Relaxed point defects in As6Zr6Co3NiSiNa (P3m1)

Each is one defect in a periodic cell, named by the atoms that it adds and removes. Nearby atoms may have rearranged, and its site needn't be the most stable one. Unless it was free, the lattice is the bulk crystal's, which may come from another functional.

One interstitial He atom (As24Co12HeNa4Ni4Si4Zr24), relaxed in r2SCAN with the lattice free:
73
Lattice="4.0557 7.0247 0 0 -14.0493 0 0 28.0987 -23.6926" pbc="T T T"
Zr 0 18.73 -22.368
Zr 2.03 22.246 -22.368
Zr 0 25.757 -22.359
Zr 2.025 29.271 -22.368
As 0 16.391 -20.566
As 2.027 19.904 -20.565
As 0 23.414 -20.565
As 2.029 26.928 -20.565
Co 0 11.708 -19.752
Co 2.028 15.22 -19.757
Co 0 18.732 -19.757
Co 2.028 22.245 -19.757
Zr 0 14.049 -18.916
Zr 2.028 17.562 -18.916
Zr 0 21.074 -18.916
Zr 2.028 24.586 -18.916
As 0 11.708 -17.211
As 2.028 15.22 -17.211
As 0 18.732 -17.211
As 2.028 22.245 -17.211
Ni 0 7.025 -16.339
Ni 2.028 10.537 -16.339
Ni 0 14.049 -16.339
Ni 2.028 17.562 -16.339
Zr 0 9.366 -15.39
Zr 2.028 12.878 -15.39
Zr 0 16.391 -15.39
Zr 2.028 19.903 -15.39
Si 0 7.025 -13.737
Si 2.028 10.537 -13.737
Si 0 14.049 -13.737
Si 2.028 17.562 -13.737
Co 0 2.342 -13.009
Co 2.028 5.854 -13.01
Co 0 9.366 -13.01
Co 2.028 12.879 -13.01
Zr 0 4.683 -12.129
Zr 2.028 8.195 -12.129
Zr 0 11.708 -12.129
Zr 2.028 15.22 -12.129
As 0 2.342 -10.41
As 2.028 5.854 -10.41
As 0 9.366 -10.41
As 2.028 12.879 -10.41
Co 0 -2.342 -9.577
Co 2.028 1.171 -9.576
Co 0 4.683 -9.576
Co 2.028 8.195 -9.576
Zr 0 0.001 -8.65
Zr 2.027 3.512 -8.65
Zr 2.028 10.537 -8.65
Zr 0 7.025 -8.649
As 0 -2.342 -7.142
As 2.028 1.171 -7.139
As 0 4.683 -7.139
As 2.028 8.195 -7.139
Zr 0 -4.676 -5.484
Zr 2.022 -1.174 -5.484
Zr 0 2.342 -5.495
Zr 2.034 5.85 -5.484
As 0 -7.025 -4.146
As 2.026 -3.511 -4.137
As 0 -0.002 -4.137
As 2.029 3.513 -4.137
Na 0 -9.308 -2.145
Na 1.977 -5.883 -2.145
Na 0 -2.342 -2.137
Na 2.079 1.141 -2.145
He 0 -11.708 -1.915
As 0 -7.025 -0.008
As 2.021 -3.508 0
As 0 -0.008 0
As 2.035 3.516 0
